Relaxed structures: amorphous As10Si5Te45Se40

A learned potential made each cell by melting and quenching, and set its density. DFT then relaxed only the atoms.

A cell of the glass (8 As, 32 Se, 4 Si and 36 Te atoms), relaxed in r2SCAN-D3:
80
Lattice="13.9059 0 0 0 13.9059 0 0 0 13.9059" pbc="T T T"
Te 9.67 2.918 0.354
Te 5.755 5.365 0.481
Te 11.034 12.514 0.574
Te 4.723 0.167 0.86
Se 3.548 11.821 0.943
As 1.418 12.726 1.602
Te 1.101 2.322 1.695
Se 5.932 9.293 1.842
Se 1.02 6.374 1.924
Te 8.901 0.902 1.998
Se 0.384 10.542 1.96
Te 9.675 7.358 2.072
Se 12.686 1.515 2.462
As 4.346 6.307 2.547
As 6.857 11.399 2.613
Te 11.311 5.428 3.036
Se 9.193 10.974 3.034
As 1.281 4.429 3.296
As 13.169 7.287 3.321
Se 3.673 4.218 3.427
Te 7.205 2.617 3.508
Se 1.908 12.964 3.975
Se 6.206 6.768 4.056
Si 1.203 10.81 4.078
Se 5.494 0.969 4.342
Te 9.1 8.815 4.4
Se 2.716 9.206 4.675
As 13.15 1.027 4.783
Se 5.929 11.123 4.815
Te 10.76 13.82 5.077
Se 13.888 6.723 5.574
Se 13.545 10.508 5.724
Te 6.951 13.242 5.715
Te 12.722 3.426 5.809
Te 6.087 4.985 5.842
Si 1 8.692 6.106
Se 2.699 2.439 6.197
Te 9.872 6.28 6.596
Te 9.683 3.539 7.067
Te 3.925 6.006 7.213
Se 3.23 12.683 7.152
Si 0.752 2.957 7.332
Te 10.26 10.38 7.363
Te 10.422 0.309 7.742
Se 5.026 8.227 7.707
Si 2.635 0.87 7.884
Te 7.188 2.664 8.122
Se 1.78 8.542 8.236
Se 7.882 10.64 8.215
Se 0.406 0.93 8.365
Se 5.054 12.261 8.55
Se 1.247 4.67 8.697
Se 11.521 12.088 8.78
As 6.889 7.277 8.898
Te 10.617 7.321 9.134
Se 3.911 1.841 9.497
Te 13.793 9.845 9.505
Te 12.884 4.817 9.932
Se 7.349 9.323 10.119
Te 8.152 1.225 10.26
Te 9.549 5.033 10.397
Te 3.914 11.122 10.555
Se 5.947 6.113 10.746
Se 2.001 12.727 10.769
Te 11.986 1.409 11.381
As 2.892 1.006 11.525
Te 4.028 7.532 11.712
Se 2.343 5.717 11.942
Te 0.533 9.522 12.122
Te 9.512 12.056 12.196
Se 5.046 0.365 12.266
Te 13.44 3.561 12.326
Te 10.886 8.342 12.339
Te 7.617 2.961 12.445
Te 12.961 13.08 12.552
Se 9.515 6.259 12.713
Se 7.155 11.602 12.936
Se 13.231 7.46 13.025
Te 3.693 3.955 13.409
Te 7.124 9.082 13.5

A cell of the glass (8 As, 32 Se, 4 Si and 36 Te atoms), relaxed in r2SCAN-D3:
80
Lattice="13.9059 0 0 0 13.9059 0 0 0 13.9059" pbc="T T T"
Se 7.802 2.383 0.04
Te 12.197 12.686 0.118
Te 12.422 3.314 0.25
Se 1.693 6.077 0.199
Se 12.523 8.158 0.269
Te 9.62 5.741 0.602
Si 0.795 8.094 0.934
Se 4.986 4.445 1.086
Se 10.363 11.073 1.083
Te 1.372 11.915 1.211
Te 9.724 1.616 1.573
Si 3.302 5.874 1.8
Te 4.575 0.701 1.874
Te 6.696 7.372 1.905
As 11.735 6.652 1.964
As 1.554 3.031 2.211
Se 7.261 9.775 2.167
Se 4.155 7.899 2.42
Te 3.916 11.987 2.499
Se 12.334 13.629 2.555
Se 13.167 3.474 2.711
Si 10.411 12.419 2.934
Se 1.17 8.53 3.086
Se 8.579 13.743 3.181
Se 10.444 8.048 3.444
Se 2.567 4.74 3.644
Se 1.783 1.17 3.727
As 12.149 9.693 3.919
Se 6.386 3.994 4.457
Te 8.546 5.284 4.822
Te 7.012 10.356 4.765
Se 10.57 11.284 4.901
Te 13.868 6.697 5.029
Te 10.338 3.165 5.133
Se 5.401 0.913 5.306
Se 0.514 2.068 5.534
Te 3.503 7.903 5.765
Te 6.404 8.065 5.94
Te 12.468 0.53 5.975
Se 13.007 8.905 6.039
Te 3.416 11.053 5.963
As 5.807 2.957 6.569
Te 3.421 0.067 6.698
Se 3.554 3.847 6.875
Se 13.502 5.187 7.122
Te 0.057 12.437 7.417
Te 11.158 4.163 7.6
Se 8.756 0.772 7.767
Te 7.236 12.572 8.024
Te 2.664 7.92 8.39
Te 2.563 10.697 8.653
As 13.105 2.535 8.808
Se 8.583 7.266 9.133
Te 5.031 13.739 9.096
Se 3.38 4.145 9.19
Te 10.254 11.028 9.324
Te 7.948 2.532 9.429
Te 6.45 5.872 9.44
Te 12.003 7.718 9.721
Si 13.381 13.039 9.827
Se 11.866 0.841 9.967
Te 2.219 1.687 9.992
Te 6.632 9.708 10.346
Se 12.807 3.885 10.844
Te 0.059 6.105 10.827
As 10.078 6.379 10.827
Se 12.382 11.213 10.797
Se 1.345 13.146 11.053
As 8.86 10.762 11.521
Te 5.413 7.065 11.712
Se 5.033 11.059 11.81
Se 8.152 13.001 11.811
Te 9.241 2.915 11.866
Te 4.998 4.314 12.406
Te 2.168 2.709 12.599
Se 9.295 7.582 12.79
Te 4.68 0.246 13.055
Te 1.895 9.857 13.398
As 6.474 12.244 13.378
Se 0.012 1.38 13.455

A cell of the glass (8 As, 32 Se, 4 Si and 36 Te atoms), relaxed in r2SCAN-D3:
80
Lattice="13.9059 0 0 0 13.9059 0 0 0 13.9059" pbc="T T T"
Se 10.068 6.713 0.059
Te 5.376 7.024 0.061
Se 12.261 9.831 0.41
Se 11.3 13.635 0.462
Se 7.263 5.391 0.719
Te 13.41 4.138 0.959
Se 3.661 11.928 1.242
Se 3.379 3.381 1.369
Te 8.175 9.492 1.527
Te 2.357 9.804 1.72
Te 1.277 1.969 1.978
Te 8.655 2.57 2.189
Te 6.349 0.995 2.412
Te 3.917 6.361 2.51
Te 10.801 0.984 2.712
Se 0.411 5.404 3.02
Se 6.736 10.941 3.069
As 8.375 12.735 3.11
Te 3.084 13.636 3.101
Te 13.175 7.612 3.517
Se 3.819 8.786 3.6
Te 10.488 10.742 3.625
Se 9.797 6.646 3.686
Se 5.643 5.218 3.895
Te 13.711 12.762 3.85
Te 7.611 7.35 4.854
As 5.663 1.148 5.075
Te 3.831 3.059 5.207
As 11.575 6.477 5.322
Se 1.65 11.583 5.319
Se 12.582 2.787 5.389
Se 11.727 12.237 5.387
Se 8.136 13.125 5.492
As 9.261 1.34 5.617
Te 8.926 9.712 5.746
Te 4.667 10.926 5.883
Se 7.249 2.693 5.996
Se 1.393 5.122 6.206
Se 2.127 1.46 6.543
Si 0.536 3.054 6.73
As 2.527 8.066 6.946
As 0.103 10.608 6.951
Te 11.121 8.363 7.149
Te 5.151 8.433 7.156
Si 11.548 2.872 7.428
Se 10.017 4.572 7.634
Se 10.234 1.036 7.848
Te 4.705 12.873 7.953
Te 4.948 5.365 8.147
As 2.357 5.949 8.305
Te 13.632 12.779 8.364
Se 1.724 9.653 8.515
Se 12.84 6.853 8.74
Se 13.386 2.933 8.773
Te 7.073 11.879 8.903
Si 10.991 5.792 9.342
Te 11.155 12.079 9.318
Te 7.377 1.88 9.883
Se 9.225 7.039 10.146
Te 4.78 1.225 10.342
Te 6.135 9.845 10.456
Se 11.717 9.995 10.669
Te 5.153 5.95 10.949
Se 11.308 4.465 11.21
Te 2.983 7.627 11.208
Te 2.608 11.948 11.271
Te 2.773 3.571 11.42
Se 0.801 1.734 11.701
Si 9.538 5.702 11.977
Te 8.177 0.403 12.112
As 12.766 11.239 12.413
Se 1.099 10.258 12.457
Te 10.757 1.419 12.598
Se 7.757 4.332 12.553
Se 6.062 11.092 12.684
Te 1.374 5.664 12.842
Te 12.407 7.537 13.213
Te 1.861 13.888 13.159
Se 4.285 2.576 13.266
Se 8.313 11.094 13.455

A cell of the glass (8 As, 32 Se, 4 Si and 36 Te atoms), relaxed in r2SCAN-D3:
80
Lattice="13.9059 0 0 0 13.9059 0 0 0 13.9059" pbc="T T T"
Te 1.388 4.046 0.14
Te 10.863 5.649 0.274
Te 0.08 1.585 0.555
Te 2.238 0.031 0.888
Se 7.296 6.743 1.027
As 4.324 8.784 1.033
As 8.83 8.663 1.134
Te 9.763 2.383 1.331
Te 5.739 0.023 1.388
Se 2.69 10.47 1.532
Te 11.908 10.096 1.583
Te 8.587 13.844 1.737
Se 7.254 10.404 1.755
Te 3.849 3.829 1.944
Se 13.811 5.196 1.905
Te 6.573 3.789 3.212
As 1.178 6.944 3.235
Se 4.378 7.556 3.161
Se 9.743 8.555 3.347
Te 12.068 13.695 3.295
Te 2.359 13.549 3.737
Se 10.286 2.898 3.905
Te 12.937 11.154 3.889
Te 9.838 5.435 4.106
Te 7.41 9.903 4.261
Se 4.98 11.148 4.258
Te 0.292 1.169 4.449
Se 12.908 6.741 4.403
Te 5.905 1.354 4.55
Se 2.188 5.426 4.803
Si 3.923 9.18 4.763
Te 8.184 13.858 5.05
Te 7.254 5.585 5.19
Se 1.758 9.429 5.19
As 13.793 4.672 5.339
Se 4.976 8.4 6.643
Se 11.225 12.649 6.694
Se 2.871 2.23 6.872
Te 4.4 12.463 6.943
Te 11.14 2.395 7.062
Te 10.784 8.503 7.249
As 4.832 3.642 7.303
Se 8.257 8.252 7.42
Te 0.496 7.622 7.471
Se 7.888 13.884 7.645
Se 13.631 5.143 7.661
As 3.946 10.093 8.069
Te 9.353 4.129 8.201
As 10.159 0.207 8.277
Se 0.287 0.519 8.367
Te 11.462 10.836 8.582
Se 3.849 5.399 8.669
Si 2.424 1.182 8.863
Se 5.88 2.645 9.226
Se 3.845 13.398 9.372
Se 5.818 10.322 9.607
Te 8.026 7.121 9.824
Te 1.489 7.775 9.926
Te 0.692 10.842 10.066
Si 4.251 3.844 10.28
Se 11.437 6.837 10.431
Se 5.72 8.154 10.496
Te 13.521 13.407 10.597
Se 2.419 2.536 10.744
Te 9.702 3.144 10.787
Se 12.185 3.417 11.148
Te 11.388 9.138 11.499
Se 8.844 9.657 11.532
Te 7.596 13.517 11.621
Se 2.552 11.001 11.859
Se 5.039 4.89 12.126
As 12.537 5.575 12.187
Te 9.51 11.918 12.713
Te 8.366 5.539 12.905
Se 5.631 12.681 12.989
Te 2.871 7.115 13.31
Se 0.554 8.159 13.539
Si 1.298 10.31 13.606
Te 5.304 2.751 13.786
Se 13.323 11.556 13.807

A cell of the glass (8 As, 32 Se, 4 Si and 36 Te atoms), relaxed in r2SCAN-D3:
80
Lattice="13.9059 0 0 0 13.9059 0 0 0 13.9059" pbc="T T T"
Se 2.025 10.073 0.112
Te 12.403 6.328 0.532
Se 4.236 13.049 0.48
Se 0.616 13.52 0.602
Se 2.642 6.605 0.748
Se 6.011 4.506 0.82
Te 11.621 10.418 0.837
Si 2.29 12.093 1.231
Se 13.028 8.477 1.75
Te 2.287 2.504 1.915
Se 8.339 1.828 2.098
As 2.29 8.633 2.054
As 7.944 4.214 2.245
Se 4.69 9.11 2.401
Te 5.812 12.909 2.52
Te 12.867 13.177 2.642
Se 9.856 10.46 2.714
Te 11.047 5.357 2.809
Te 2.665 5.119 2.913
Te 12.377 2.021 2.973
Si 4.424 11.066 3.54
Se 2.201 11.633 3.466
Te 7.799 8.112 3.689
Te 9.863 1.786 4.134
Te 5.592 6.399 4.122
Te 3.474 1.49 4.171
Te 13.328 4.976 4.309
Se 6.85 4.221 4.423
Te 10.639 11.989 4.645
Te 13.603 7.586 5.237
Te 7.618 11.309 5.285
Se 1.602 2.435 5.728
Se 9.223 7.498 5.701
Se 4.977 11.047 5.742
Se 6.975 1.128 5.92
Te 12.809 10.808 6.125
Te 13.727 13.463 6.067
Te 3.446 8.433 6.541
Se 7.824 13.134 7.064
Te 1.452 6.612 7.177
Te 12.154 3.508 7.3
As 7.729 8.618 7.26
Se 4.941 3.894 7.425
As 2.836 12.639 7.835
Te 10.398 1.41 7.911
As 6.153 1.921 8.05
Te 2.777 2.639 8.017
Te 1.785 10.198 7.968
Se 11.434 7.177 8.277
Se 9.327 10.006 8.462
Te 0.479 13.413 8.785
Se 7.667 7.006 9.101
Te 8.408 2.895 9.167
Si 9.681 7.974 9.464
Te 11.856 4.933 9.661
Te 4.53 12.769 9.876
Te 5.512 10.209 10.001
Se 2.795 5.67 10.093
Se 11.754 11.604 10.452
Se 8.335 12.915 10.569
Te 11.908 2.03 10.935
Te 1.003 1.79 11.071
Se 6.207 4.584 11.075
Se 3.689 2.188 11.198
Te 2.518 7.796 11.461
Te 13.646 7.794 11.6
Se 10.368 7.978 11.638
As 8.945 0.909 11.949
As 3.933 4.442 11.874
Te 13.513 10.612 11.98
As 9.75 11.522 11.958
Se 5.209 9.692 12.456
Si 7.192 3.656 12.945
Se 9.309 4.268 12.937
Se 6.822 1.377 13.013
Se 12.316 3.269 13.142
Se 0.8 3.44 13.092
Te 8.393 7.405 13.17
Se 10.069 13.296 13.571
Te 7.418 9.94 13.724

A cell of the glass (8 As, 32 Se, 4 Si and 36 Te atoms), relaxed in r2SCAN-D3:
80
Lattice="13.9059 0 0 0 13.9059 0 0 0 13.9059" pbc="T T T"
Te 2.357 8.288 0.13
Se 9.546 12.707 0.099
Te 1.095 3.388 0.757
Te 13.226 5.493 0.916
Te 7.821 5.599 1.139
Te 12.407 0.818 1.188
Te 3.829 6.782 1.842
Te 11.475 8.146 2.049
Se 8.93 1.865 2.07
Te 0.855 11.309 2.247
Se 6.977 8.653 2.281
Te 11.013 12.424 2.312
Se 6.057 4.227 2.367
As 5.572 0.589 2.646
Se 6.299 12.188 2.793
Te 9.303 9.642 2.887
Se 13.65 1.763 3.098
Se 2.891 10.161 3.227
Se 3.343 0.017 3.42
Si 7.624 3.023 3.526
Se 1.978 6.23 3.631
Si 4.266 11.89 3.826
Te 11.1 3.915 3.865
Te 12.449 6.185 4.51
Te 6.032 7.714 4.531
Te 13.323 12.243 4.459
Se 6.442 1.522 4.744
Se 8.782 4.386 4.96
Te 2.177 3.214 5.194
As 3.303 5.486 5.529
Te 13.154 9.748 5.686
Te 11.322 1.576 5.95
Te 8.362 7.714 5.997
Se 4.841 11.482 6.017
Te 3.495 9.4 6.708
Te 8.98 10.356 6.696
Se 10.842 13.042 6.886
Te 2.191 13.344 7.193
Te 6.096 4.169 7.446
Te 12.248 7.043 7.517
Te 2.942 2.131 7.642
Se 2.403 6.322 7.692
Te 1.091 10.331 7.698
Se 10.003 2.834 7.761
As 0.041 0.585 8.112
Se 6.46 0.562 8.304
Te 0.227 5.174 8.255
Te 6.566 6.701 8.432
Se 7.109 10.714 8.501
Se 12.494 12.494 8.505
As 7.078 2.575 9.38
Se 12.293 8.655 9.674
Te 7.933 12.722 9.707
Te 11.398 3.078 9.922
As 9.979 8.573 10.124
Se 0.659 0.953 10.445
Se 4.404 9.316 10.485
Se 3.943 13.013 10.482
Se 5.066 3.18 10.686
Se 10.096 10.824 11.059
Te 8.667 5.218 11.16
Te 5.876 6.114 11.362
Te 13.019 13.126 11.421
Te 10.636 1.017 11.547
Se 1.198 10.664 11.649
Si 3.379 11.084 11.595
As 1.954 6.552 12.022
Te 6.431 8.791 11.966
Te 13.263 6.144 12.169
Se 9.849 7.211 12.241
Si 4.739 13.481 12.545
Se 6.812 0.552 12.633
Se 2.674 4.442 12.792
As 5.566 2.585 13.032
As 9.47 10.378 13.381
Se 3.591 1.261 13.578
Se 11.654 9.476 13.635
Se 4.491 11.481 13.583
Te 8.967 3.426 13.72
Se 0.226 13.225 13.817
